Relaxed crystal structures

HgZn7Ti8N16 (P1), relaxed in r2SCANh:
{"group": "P1", "cell": {"a": 7.724, "b": 8.388, "c": 8.398, "alpha": 77.35, "beta": 115.11, "gamma": 64.91}, "sites": [["Hg", "1a", 0.9115, 0.1028, 0.0219], ["Zn", "1a", 0.0869, 0.1495, 0.7251], ["Zn", "1a", 0.5878, 0.7686, 0.8561], ["Zn", "1a", 0.4088, 0.4848, 0.8958], ["Zn", "1a", 0.91, 0.6065, 0.518], ["Zn", "1a", 0.0902, 0.6347, 0.2357], ["Zn", "1a", 0.586, 0.2688, 0.355], ["Zn", "1a", 0.4186, 0.9808, 0.4009], ["Ti", "1a", 0.9179, 0.3533, 0.2736], ["Ti", "1a", 0.0846, 0.8908, 0.4858], ["Ti", "1a", 0.577, 0.5287, 0.5969], ["Ti", "1a", 0.4203, 0.7256, 0.1441], ["Ti", "1a", 0.9148, 0.8555, 0.7696], ["Ti", "1a", 0.0835, 0.4007, 0.9761], ["Ti", "1a", 0.579, 0.0191, 0.107], ["Ti", "1a", 0.413, 0.2305, 0.6447], ["N", "1a", 0.9298, 0.6605, 0.9561], ["N", "1a", 0.0668, 0.7218, 0.6646], ["N", "1a", 0.5368, 0.3637, 0.7533], ["N", "1a", 0.433, 0.0434, 0.8445], ["N", "1a", 0.907, 0.4168, 0.7193], ["N", "1a", 0.1048, 0.931, 0.9125], ["N", "1a", 0.5942, 0.5736, 0.0599], ["N", "1a", 0.4071, 0.7836, 0.583], ["N", "1a", 0.9285, 0.1561, 0.4537], ["N", "1a", 0.0874, 0.233, 0.1742], ["N", "1a", 0.5645, 0.8381, 0.2768], ["N", "1a", 0.4264, 0.5465, 0.3374], ["N", "1a", 0.9108, 0.8932, 0.2407], ["N", "1a", 0.087, 0.4378, 0.4275], ["N", "1a", 0.5904, 0.0796, 0.5612], ["N", "1a", 0.4106, 0.2803, 0.0835]]}

CdZn7Ti8N16 (P1), relaxed in r2SCANh:
{"group": "P1", "cell": {"a": 7.706, "b": 8.382, "c": 8.389, "alpha": 76.98, "beta": 114.95, "gamma": 65.11}, "sites": [["Cd", "1a", 0.9149, 0.1071, 0.017], ["Zn", "1a", 0.0884, 0.1479, 0.726], ["Zn", "1a", 0.5875, 0.7698, 0.8546], ["Zn", "1a", 0.4101, 0.4846, 0.8942], ["Zn", "1a", 0.9105, 0.6057, 0.5186], ["Zn", "1a", 0.0877, 0.6402, 0.2335], ["Zn", "1a", 0.5865, 0.2696, 0.3544], ["Zn", "1a", 0.4188, 0.9818, 0.3997], ["Ti", "1a", 0.9189, 0.3547, 0.2733], ["Ti", "1a", 0.0837, 0.8926, 0.4831], ["Ti", "1a", 0.5769, 0.5288, 0.5967], ["Ti", "1a", 0.4212, 0.7254, 0.1434], ["Ti", "1a", 0.9163, 0.8551, 0.7688], ["Ti", "1a", 0.0846, 0.4009, 0.9771], ["Ti", "1a", 0.5806, 0.02, 0.1066], ["Ti", "1a", 0.413, 0.2318, 0.6432], ["N", "1a", 0.9299, 0.661, 0.9559], ["N", "1a", 0.0674, 0.7213, 0.6634], ["N", "1a", 0.5438, 0.3583, 0.7571], ["N", "1a", 0.4336, 0.0438, 0.8442], ["N", "1a", 0.9079, 0.4141, 0.7221], ["N", "1a", 0.1042, 0.9303, 0.915], ["N", "1a", 0.5947, 0.5732, 0.0592], ["N", "1a", 0.4071, 0.7836, 0.5824], ["N", "1a", 0.9294, 0.1565, 0.4541], ["N", "1a", 0.0854, 0.2324, 0.1731], ["N", "1a", 0.5659, 0.8375, 0.2769], ["N", "1a", 0.4268, 0.5464, 0.3375], ["N", "1a", 0.9096, 0.9022, 0.2339], ["N", "1a", 0.0868, 0.4403, 0.4265], ["N", "1a", 0.5913, 0.0792, 0.5614], ["N", "1a", 0.4114, 0.2803, 0.0837]]}

Zn7BeTi8N16 (P1), relaxed in r2SCANh:
{"group": "P1", "cell": {"a": 7.602, "b": 8.253, "c": 8.243, "alpha": 76.71, "beta": 114.66, "gamma": 65.2}, "sites": [["Be", "1a", 0.9113, 0.1022, 0.0219], ["Zn", "1a", 0.0843, 0.1417, 0.7371], ["Zn", "1a", 0.5852, 0.7689, 0.8546], ["Zn", "1a", 0.4173, 0.4787, 0.8934], ["Zn", "1a", 0.9159, 0.6064, 0.5169], ["Zn", "1a", 0.0844, 0.6526, 0.2275], ["Zn", "1a", 0.5867, 0.2688, 0.3547], ["Zn", "1a", 0.4066, 0.9828, 0.3874], ["Ti", "1a", 0.9142, 0.3557, 0.2668], ["Ti", "1a", 0.0825, 0.9005, 0.4714], ["Ti", "1a", 0.5906, 0.5134, 0.6131], ["Ti", "1a", 0.4114, 0.7341, 0.1465], ["Ti", "1a", 0.918, 0.8553, 0.7734], ["Ti", "1a", 0.0818, 0.3902, 0.9794], ["Ti", "1a", 0.5866, 0.0251, 0.0998], ["Ti", "1a", 0.4209, 0.2274, 0.6461], ["N", "1a", 0.9296, 0.6538, 0.9573], ["N", "1a", 0.0728, 0.7257, 0.6612], ["N", "1a", 0.6016, 0.3116, 0.8], ["N", "1a", 0.4245, 0.0445, 0.8395], ["N", "1a", 0.9112, 0.4175, 0.7175], ["N", "1a", 0.0746, 0.9503, 0.9364], ["N", "1a", 0.5848, 0.5776, 0.0611], ["N", "1a", 0.4124, 0.7764, 0.5861], ["N", "1a", 0.9304, 0.1589, 0.459], ["N", "1a", 0.0521, 0.2132, 0.1501], ["N", "1a", 0.5743, 0.8383, 0.2751], ["N", "1a", 0.4329, 0.5405, 0.3486], ["N", "1a", 0.9095, 0.9336, 0.2019], ["N", "1a", 0.0932, 0.4397, 0.4218], ["N", "1a", 0.5899, 0.0707, 0.5594], ["N", "1a", 0.4078, 0.28, 0.0848]]}

MgZn7Ti8N16 (P1), relaxed in r2SCANh:
{"group": "P1", "cell": {"a": 7.659, "b": 8.341, "c": 8.339, "alpha": 76.5, "beta": 114.68, "gamma": 65.37}, "sites": [["Mg", "1a", 0.9158, 0.11, 0.0139], ["Zn", "1a", 0.0885, 0.1441, 0.7305], ["Zn", "1a", 0.5864, 0.7701, 0.8537], ["Zn", "1a", 0.4135, 0.482, 0.8932], ["Zn", "1a", 0.9129, 0.6039, 0.5196], ["Zn", "1a", 0.0847, 0.648, 0.2301], ["Zn", "1a", 0.587, 0.2693, 0.3545], ["Zn", "1a", 0.4151, 0.9822, 0.3952], ["Ti", "1a", 0.9183, 0.3555, 0.2717], ["Ti", "1a", 0.0823, 0.8959, 0.478], ["Ti", "1a", 0.58, 0.5246, 0.6011], ["Ti", "1a", 0.4191, 0.7271, 0.144], ["Ti", "1a", 0.9178, 0.8545, 0.7698], ["Ti", "1a", 0.0846, 0.3979, 0.9791], ["Ti", "1a", 0.5837, 0.0214, 0.1048], ["Ti", "1a", 0.4154, 0.2308, 0.6432], ["N", "1a", 0.9295, 0.6588, 0.9565], ["N", "1a", 0.0695, 0.7213, 0.6625], ["N", "1a", 0.5661, 0.3402, 0.7725], ["N", "1a", 0.4312, 0.0436, 0.8432], ["N", "1a", 0.9096, 0.411, 0.7248], ["N", "1a", 0.095, 0.9349, 0.924], ["N", "1a", 0.5924, 0.5735, 0.0599], ["N", "1a", 0.4083, 0.781, 0.5838], ["N", "1a", 0.9305, 0.1567, 0.4567], ["N", "1a", 0.074, 0.2258, 0.1656], ["N", "1a", 0.5702, 0.8357, 0.2776], ["N", "1a", 0.4289, 0.5435, 0.3411], ["N", "1a", 0.9086, 0.918, 0.2197], ["N", "1a", 0.0889, 0.4412, 0.4251], ["N", "1a", 0.5911, 0.0755, 0.5612], ["N", "1a", 0.4111, 0.2792, 0.0849]]}

Zn8ZrTi7N16 (P1), relaxed in r2SCANh:
{"group": "P1", "cell": {"a": 7.699, "b": 8.363, "c": 8.36, "alpha": 76.69, "beta": 114.66, "gamma": 65.28}, "sites": [["Zn", "1a", 0.9135, 0.1058, 0.0181], ["Zn", "1a", 0.0864, 0.1441, 0.7342], ["Zn", "1a", 0.5773, 0.7792, 0.8467], ["Zn", "1a", 0.4088, 0.4849, 0.8913], ["Zn", "1a", 0.9113, 0.6094, 0.5179], ["Zn", "1a", 0.0899, 0.6502, 0.2314], ["Zn", "1a", 0.5849, 0.2674, 0.3575], ["Zn", "1a", 0.4159, 0.9804, 0.3935], ["Zr", "1a", 0.9148, 0.362, 0.2657], ["Ti", "1a", 0.083, 0.8916, 0.4828], ["Ti", "1a", 0.5832, 0.5246, 0.603], ["Ti", "1a", 0.4092, 0.7355, 0.1419], ["Ti", "1a", 0.9131, 0.855, 0.7728], ["Ti", "1a", 0.0858, 0.3979, 0.9722], ["Ti", "1a", 0.5839, 0.0232, 0.1047], ["Ti", "1a", 0.4215, 0.2319, 0.6498], ["N", "1a", 0.9273, 0.6548, 0.9607], ["N", "1a", 0.0668, 0.7217, 0.6671], ["N", "1a", 0.5749, 0.3396, 0.7798], ["N", "1a", 0.4269, 0.049, 0.8426], ["N", "1a", 0.9075, 0.4178, 0.716], ["N", "1a", 0.0841, 0.9411, 0.9239], ["N", "1a", 0.5661, 0.5941, 0.0448], ["N", "1a", 0.4059, 0.7824, 0.5814], ["N", "1a", 0.931, 0.1476, 0.4654], ["N", "1a", 0.0809, 0.2185, 0.1536], ["N", "1a", 0.5711, 0.8375, 0.2756], ["N", "1a", 0.4325, 0.5432, 0.3432], ["N", "1a", 0.9089, 0.9185, 0.2215], ["N", "1a", 0.1031, 0.4463, 0.4352], ["N", "1a", 0.5884, 0.0744, 0.5627], ["N", "1a", 0.413, 0.2805, 0.0853]]}

Zn8HfTi7N16 (P1), relaxed in r2SCANh:
{"group": "P1", "cell": {"a": 7.696, "b": 8.362, "c": 8.357, "alpha": 76.75, "beta": 114.71, "gamma": 65.24}, "sites": [["Zn", "1a", 0.9135, 0.1058, 0.0181], ["Zn", "1a", 0.0865, 0.1442, 0.7341], ["Zn", "1a", 0.5786, 0.7779, 0.8479], ["Zn", "1a", 0.4094, 0.4846, 0.8919], ["Zn", "1a", 0.9116, 0.609, 0.5181], ["Zn", "1a", 0.0894, 0.6496, 0.2314], ["Zn", "1a", 0.5848, 0.2677, 0.3572], ["Zn", "1a", 0.4154, 0.9807, 0.3936], ["Hf", "1a", 0.9153, 0.3604, 0.2671], ["Ti", "1a", 0.083, 0.892, 0.4823], ["Ti", "1a", 0.5831, 0.5243, 0.6031], ["Ti", "1a", 0.4103, 0.7347, 0.1425], ["Ti", "1a", 0.9136, 0.8551, 0.7725], ["Ti", "1a", 0.0853, 0.3978, 0.973], ["Ti", "1a", 0.5837, 0.0232, 0.1046], ["Ti", "1a", 0.4209, 0.2316, 0.6492], ["N", "1a", 0.9276, 0.6557, 0.9598], ["N", "1a", 0.0673, 0.7221, 0.6664], ["N", "1a", 0.5742, 0.3395, 0.7793], ["N", "1a", 0.4273, 0.0484, 0.8426], ["N", "1a", 0.9077, 0.4177, 0.7166], ["N", "1a", 0.0851, 0.9409, 0.924], ["N", "1a", 0.5697, 0.5915, 0.0472], ["N", "1a", 0.4063, 0.7823, 0.5818], ["N", "1a", 0.9307, 0.149, 0.4643], ["N", "1a", 0.0792, 0.2194, 0.1546], ["N", "1a", 0.5709, 0.8377, 0.2757], ["N", "1a", 0.4321, 0.5435, 0.3431], ["N", "1a", 0.9089, 0.9182, 0.2213], ["N", "1a", 0.1013, 0.4455, 0.4337], ["N", "1a", 0.5885, 0.0747, 0.5624], ["N", "1a", 0.4123, 0.2805, 0.0851]]}
